Relaxed surfaces of RuO11Ba10 (Immm)

Miller indices refer to the conventional cell with roughly a = 3.9 Å, b = 3.9 Å, c = 57.7 Å. A slab's termination, or an adsorbate's site, needn't be the most stable one. Unless it was free, the lattice is the bulk crystal's, which may come from another functional.

A (001) slab (20 Ba, 22 O and 2 Ru atoms), relaxed in RPBE:
44
Lattice="4.0139 0 0 0 7.956 0 0 0 42.3304" pbc="T T F"
Ba 0 0 7.927
Ba 0 3.978 7.927
O 2.007 1.988 8.073
O 2.007 5.966 8.073
O 0 3.977 10.567
O 0 7.955 10.567
Ba 2.007 1.989 10.662
Ba 2.007 5.967 10.662
Ba 0 -0.001 13.534
Ba 0 3.977 13.534
O 2.007 1.989 13.58
O 2.007 5.967 13.58
Ba 2.007 1.989 16.319
O 0 3.976 16.297
Ba 2.007 5.967 16.319
O 0 7.954 16.297
O 2.007 1.989 19.075
O 2.007 5.967 19.075
Ba 0 -0.001 19.168
Ba 0 3.977 19.168
O 2.007 0 21.165
Ru 2.007 1.989 21.165
O 2.007 3.978 21.165
Ru 2.007 5.967 21.165
Ba 0 0 23.163
Ba 0 3.978 23.163
O 2.007 1.989 23.255
O 2.007 5.967 23.255
O 0 0.001 26.034
Ba 2.007 1.988 26.011
O 0 3.979 26.034
Ba 2.007 5.966 26.011
Ba 0 0 28.796
O 2.007 1.988 28.75
Ba 0 3.978 28.796
O 2.007 5.966 28.75
Ba 2.007 1.989 31.668
Ba 2.007 5.967 31.668
O 0 0 31.764
O 0 3.978 31.764
O 2.007 1.989 34.258
O 2.007 5.967 34.258
Ba 0 0 34.403
Ba 0 3.978 34.403

A (001) slab with H added as an adsorbate (40 Ba, 1 H, 44 O and 4 Ru atoms), relaxed in RPBE with the first 48 atoms held:
89
Lattice="-8.0278 0 0 -4.0139 -7.956 0 0 0 42.3304" pbc="T T F"
Ba -8.028 -3.978 6.677
Ba -4.014 -3.978 6.677
Ba -4.014 0 6.677
Ba 0 0 6.677
O -10.035 -5.968 6.823
O -6.021 -5.968 6.823
O -6.021 -1.99 6.823
O -2.007 -1.99 6.823
O -8.028 -3.979 9.317
O -4.014 -3.979 9.317
O -4.014 -0.001 9.317
O 0 -0.001 9.317
Ba -10.035 -5.968 9.412
Ba -6.021 -5.968 9.412
Ba -6.021 -1.99 9.412
Ba -2.007 -1.99 9.412
O -10.035 -5.967 12.33
O -6.021 -5.967 12.33
Ba -8.028 -3.979 12.284
Ba -4.014 -3.979 12.284
O -6.021 -1.989 12.33
O -2.007 -1.989 12.33
Ba -4.014 -0.001 12.284
Ba 0 -0.001 12.284
O -8.028 -3.98 15.047
O -4.014 -3.98 15.047
O -8.028 -0.002 15.047
O -4.014 -0.002 15.047
Ba -10.035 -5.967 15.069
Ba -6.021 -5.967 15.069
Ba -6.021 -1.989 15.069
Ba -2.007 -1.989 15.069
O -10.035 -5.967 17.825
O -6.021 -5.967 17.825
O -6.021 -1.989 17.825
O -2.007 -1.989 17.825
Ba -8.028 -3.979 17.918
Ba -4.014 -3.979 17.918
Ba -4.014 -0.001 17.918
Ba 0 -0.001 17.918
Ru -10.035 -5.967 19.915
Ru -6.021 -5.967 19.915
O -6.021 -3.978 19.915
O -2.007 -3.978 19.915
Ru -6.021 -1.989 19.915
Ru -2.007 -1.989 19.915
O -6.021 0 19.915
O -2.007 0 19.915
Ba -8.027 -3.981 21.854
Ba -4.015 -3.981 21.854
Ba -8.027 -0.001 21.854
Ba -4.015 -0.001 21.854
O -10.035 -5.968 22.092
O -6.021 -5.968 22.092
O -6.021 -1.99 22.089
O -2.007 -1.99 22.099
Ba -10.035 -5.965 24.699
Ba -6.021 -5.976 24.7
Ba -6.021 -1.992 24.7
Ba -2.007 -1.992 24.681
O -8.038 -3.979 24.909
O -4.003 -3.979 24.909
O -4.004 -0.009 24.91
O -0.01 -0.009 24.91
Ba -8.008 -3.988 27.519
Ba -4.033 -3.988 27.519
Ba -8.008 -0.001 27.521
Ba -4.033 -0.001 27.521
O -10.035 -6.007 27.682
O -6.021 -5.939 27.68
O -6.021 -1.996 27.655
O -2.007 -1.996 27.804
Ba -6.021 -6.016 30.447
Ba -10.035 -5.933 30.448
Ba -2.007 -1.995 30.369
Ba -6.021 -2.001 30.474
O -8.069 -3.966 30.733
O -3.973 -3.966 30.733
O -3.969 -0.03 30.73
O -0.045 -0.03 30.73
O -10.035 -6.052 33.134
O -6.021 -5.864 33.13
O -6.021 -1.99 33.12
Ba -11.934 -7.893 33.262
Ba -8.136 -7.893 33.262
Ba -7.921 -4.057 33.269
Ba -4.121 -4.057 33.269
O -2.007 -1.965 33.709
H -2.007 -1.969 34.683

A (001) slab (40 Ba, 44 O and 4 Ru atoms), relaxed in RPBE with the first 48 atoms held:
88
Lattice="-8.0278 0 0 -4.0139 -7.956 0 0 0 42.3304" pbc="T T F"
Ba -8.028 -3.978 6.677
Ba -4.014 -3.978 6.677
Ba -4.014 0 6.677
Ba 0 0 6.677
O -10.035 -5.968 6.823
O -6.021 -5.968 6.823
O -6.021 -1.99 6.823
O -2.007 -1.99 6.823
O -8.028 -3.979 9.317
O -4.014 -3.979 9.317
O -4.014 -0.001 9.317
O 0 -0.001 9.317
Ba -10.035 -5.968 9.412
Ba -6.021 -5.968 9.412
Ba -6.021 -1.99 9.412
Ba -2.007 -1.99 9.412
O -10.035 -5.967 12.33
O -6.021 -5.967 12.33
Ba -8.028 -3.979 12.284
Ba -4.014 -3.979 12.284
O -6.021 -1.989 12.33
O -2.007 -1.989 12.33
Ba -4.014 -0.001 12.284
Ba 0 -0.001 12.284
O -8.028 -3.98 15.047
O -4.014 -3.98 15.047
O -8.028 -0.002 15.047
O -4.014 -0.002 15.047
Ba -10.035 -5.967 15.069
Ba -6.021 -5.967 15.069
Ba -6.021 -1.989 15.069
Ba -2.007 -1.989 15.069
O -10.035 -5.967 17.825
O -6.021 -5.967 17.825
O -6.021 -1.989 17.825
O -2.007 -1.989 17.825
Ba -8.028 -3.979 17.918
Ba -4.014 -3.979 17.918
Ba -4.014 -0.001 17.918
Ba 0 -0.001 17.918
Ru -10.035 -5.967 19.915
Ru -6.021 -5.967 19.915
O -6.021 -3.978 19.915
O -2.007 -3.978 19.915
Ru -6.021 -1.989 19.915
Ru -2.007 -1.989 19.915
O -6.021 0 19.915
O -2.007 0 19.915
Ba -8.028 -3.978 21.917
Ba -4.013 -3.978 21.917
Ba -4.014 -0.002 21.917
Ba 0 -0.002 21.917
O -10.035 -5.968 22.01
O -6.021 -5.966 22.01
O -6.021 -1.99 22.01
O -2.007 -1.989 22.013
Ba -10.035 -5.968 24.762
Ba -6.021 -5.968 24.762
O -8.03 -3.979 24.784
O -4.012 -3.979 24.784
Ba -6.021 -1.99 24.762
Ba -2.007 -1.99 24.759
O -4.012 -0.001 24.784
O -0.002 -0.001 24.784
O -10.035 -5.967 27.504
O -6.021 -5.968 27.503
Ba -8.028 -3.979 27.548
Ba -4.013 -3.979 27.548
O -6.021 -1.99 27.498
O -2.007 -1.989 27.512
Ba -4.013 -0.001 27.548
Ba -0.001 -0.001 27.548
Ba -10.035 -5.972 30.421
Ba -6.021 -5.967 30.421
Ba -6.021 -1.991 30.419
Ba -2.007 -1.992 30.424
O -8.028 -3.981 30.518
O -4.014 -3.981 30.518
O -8.028 -0.002 30.518
O -4.014 -0.002 30.518
O -10.035 -5.956 33.016
O -6.021 -5.945 33.015
O -6.021 -1.973 33.01
O -2.007 -1.972 33.021
Ba -8.026 -3.987 33.158
Ba -4.016 -3.987 33.158
Ba -8.025 -0.008 33.159
Ba -4.016 -0.008 33.159

A (001) slab with CO added as an adsorbate (40 Ba, 1 C, 45 O and 4 Ru atoms), relaxed in RPBE with the first 48 atoms held:
90
Lattice="-8.0278 0 0 -4.0139 -7.956 0 0 0 42.3304" pbc="T T F"
Ba -8.028 -3.978 6.677
Ba -4.014 -3.978 6.677
Ba -4.014 0 6.677
Ba 0 0 6.677
O -10.035 -5.968 6.823
O -6.021 -5.968 6.823
O -6.021 -1.99 6.823
O -2.007 -1.99 6.823
O -8.028 -3.979 9.317
O -4.014 -3.979 9.317
O -4.014 -0.001 9.317
O 0 -0.001 9.317
Ba -10.035 -5.968 9.412
Ba -6.021 -5.968 9.412
Ba -6.021 -1.99 9.412
Ba -2.007 -1.99 9.412
O -10.035 -5.967 12.33
O -6.021 -5.967 12.33
Ba -8.028 -3.979 12.284
Ba -4.014 -3.979 12.284
O -6.021 -1.989 12.33
O -2.007 -1.989 12.33
Ba -4.014 -0.001 12.284
Ba 0 -0.001 12.284
O -8.028 -3.98 15.047
O -4.014 -3.98 15.047
O -8.028 -0.002 15.047
O -4.014 -0.002 15.047
Ba -10.035 -5.967 15.069
Ba -6.021 -5.967 15.069
Ba -6.021 -1.989 15.069
Ba -2.007 -1.989 15.069
O -10.035 -5.967 17.825
O -6.021 -5.967 17.825
O -6.021 -1.989 17.825
O -2.007 -1.989 17.825
Ba -8.028 -3.979 17.918
Ba -4.014 -3.979 17.918
Ba -4.014 -0.001 17.918
Ba 0 -0.001 17.918
Ru -10.035 -5.967 19.915
Ru -6.021 -5.967 19.915
O -6.021 -3.978 19.915
O -2.007 -3.978 19.915
Ru -6.021 -1.989 19.915
Ru -2.007 -1.989 19.915
O -6.021 0 19.915
O -2.007 0 19.915
Ba -8.026 -3.978 21.918
Ba -4.016 -3.978 21.918
Ba -8.026 -0.003 21.918
Ba -4.016 -0.003 21.918
O -10.035 -5.967 22.009
O -6.021 -5.968 22.009
O -6.021 -1.99 22.018
O -2.008 -1.99 22.006
Ba -10.035 -5.973 24.757
Ba -6.021 -5.965 24.757
O -8.02 -3.979 24.78
O -4.024 -3.98 24.781
Ba -6.022 -1.991 24.768
Ba -2.006 -1.991 24.762
O -8.02 -0.003 24.779
O -4.024 -0.002 24.783
Ba -8.016 -7.947 27.549
O -10.036 -5.959 27.502
O -6.023 -5.985 27.501
O -2.01 -1.994 27.474
Ba -4.027 -7.948 27.554
Ba -8.041 -3.991 27.553
Ba -4.001 -3.992 27.551
O -6.021 -1.993 27.563
Ba -6.022 -1.992 30.317
Ba -10.034 -6.006 30.43
Ba -6.021 -5.932 30.431
Ba -2.016 -1.991 30.399
O -8.006 -3.976 30.488
O -4.047 -3.975 30.497
O -8.007 -0.01 30.487
O -4.048 -0.01 30.503
O -1.975 -2.003 32.944
O -6.016 -6.075 33.036
O -10.031 -5.878 33.037
O -6.013 -1.997 33.003
Ba -4.137 -7.932 33.226
Ba -8.154 -4.004 33.227
Ba -7.922 -7.912 33.253
Ba -3.904 -4.023 33.254
C -6.183 -1.995 34.377
O -5.087 -1.993 35.029

A (001) slab with CO added as an adsorbate (40 Ba, 1 C, 45 O and 4 Ru atoms), relaxed in RPBE with the first 48 atoms held:
90
Lattice="-8.0278 0 0 -4.0139 -7.956 0 0 0 42.3304" pbc="T T F"
Ba -8.028 -3.978 6.677
Ba -4.014 -3.978 6.677
Ba -4.014 0 6.677
Ba 0 0 6.677
O -10.035 -5.968 6.823
O -6.021 -5.968 6.823
O -6.021 -1.99 6.823
O -2.007 -1.99 6.823
O -8.028 -3.979 9.317
O -4.014 -3.979 9.317
O -4.014 -0.001 9.317
O 0 -0.001 9.317
Ba -10.035 -5.968 9.412
Ba -6.021 -5.968 9.412
Ba -6.021 -1.99 9.412
Ba -2.007 -1.99 9.412
O -10.035 -5.967 12.33
O -6.021 -5.967 12.33
Ba -8.028 -3.979 12.284
Ba -4.014 -3.979 12.284
O -6.021 -1.989 12.33
O -2.007 -1.989 12.33
Ba -4.014 -0.001 12.284
Ba 0 -0.001 12.284
O -8.028 -3.98 15.047
O -4.014 -3.98 15.047
O -8.028 -0.002 15.047
O -4.014 -0.002 15.047
Ba -10.035 -5.967 15.069
Ba -6.021 -5.967 15.069
Ba -6.021 -1.989 15.069
Ba -2.007 -1.989 15.069
O -10.035 -5.967 17.825
O -6.021 -5.967 17.825
O -6.021 -1.989 17.825
O -2.007 -1.989 17.825
Ba -8.028 -3.979 17.918
Ba -4.014 -3.979 17.918
Ba -4.014 -0.001 17.918
Ba 0 -0.001 17.918
Ru -10.035 -5.967 19.915
Ru -6.021 -5.967 19.915
O -6.021 -3.978 19.915
O -2.007 -3.978 19.915
Ru -6.021 -1.989 19.915
Ru -2.007 -1.989 19.915
O -6.021 0 19.915
O -2.007 0 19.915
Ba -8.031 -3.982 21.917
Ba -4.014 -3.982 21.918
Ba -4.018 -0.001 21.917
Ba -0.001 -0.001 21.917
O -10.035 -5.968 22.017
O -6.024 -5.968 22.007
O -6.023 -1.991 22.008
O -2.008 -1.99 22.008
O -12.037 -7.955 24.776
Ba -10.045 -5.973 24.765
Ba -6.024 -5.973 24.758
O -8.037 -3.983 24.789
O -4.01 -3.987 24.773
Ba -6.027 -1.989 24.76
Ba -2.015 -1.998 24.76
O -4.025 -0.005 24.785
O -6.017 -5.971 27.486
Ba -8.028 -3.982 27.537
O -6.012 -2.01 27.501
O -1.992 -1.975 27.497
Ba -4.014 -0.013 27.548
O -10.015 -5.968 27.561
Ba -4.046 -3.985 27.561
Ba -0.032 -0.012 27.562
Ba -10.052 -5.979 30.32
Ba -6.044 -1.983 30.404
Ba -2.033 -2.03 30.404
O -12.017 -7.946 30.473
Ba -6.053 -5.972 30.458
O -8.06 -3.983 30.536
O -3.993 -4.008 30.461
O -4.053 -0.02 30.51
O -9.961 -5.973 33.006
O -5.889 -5.963 33.015
O -5.951 -2.099 33.009
O -1.925 -1.877 32.99
Ba -4.006 -0.163 33.23
Ba -0.125 -0.033 33.222
Ba -4.131 -3.98 33.261
Ba -8.005 -3.844 33.252
C -9.962 -6.143 34.381
O -10.061 -5.052 35.031
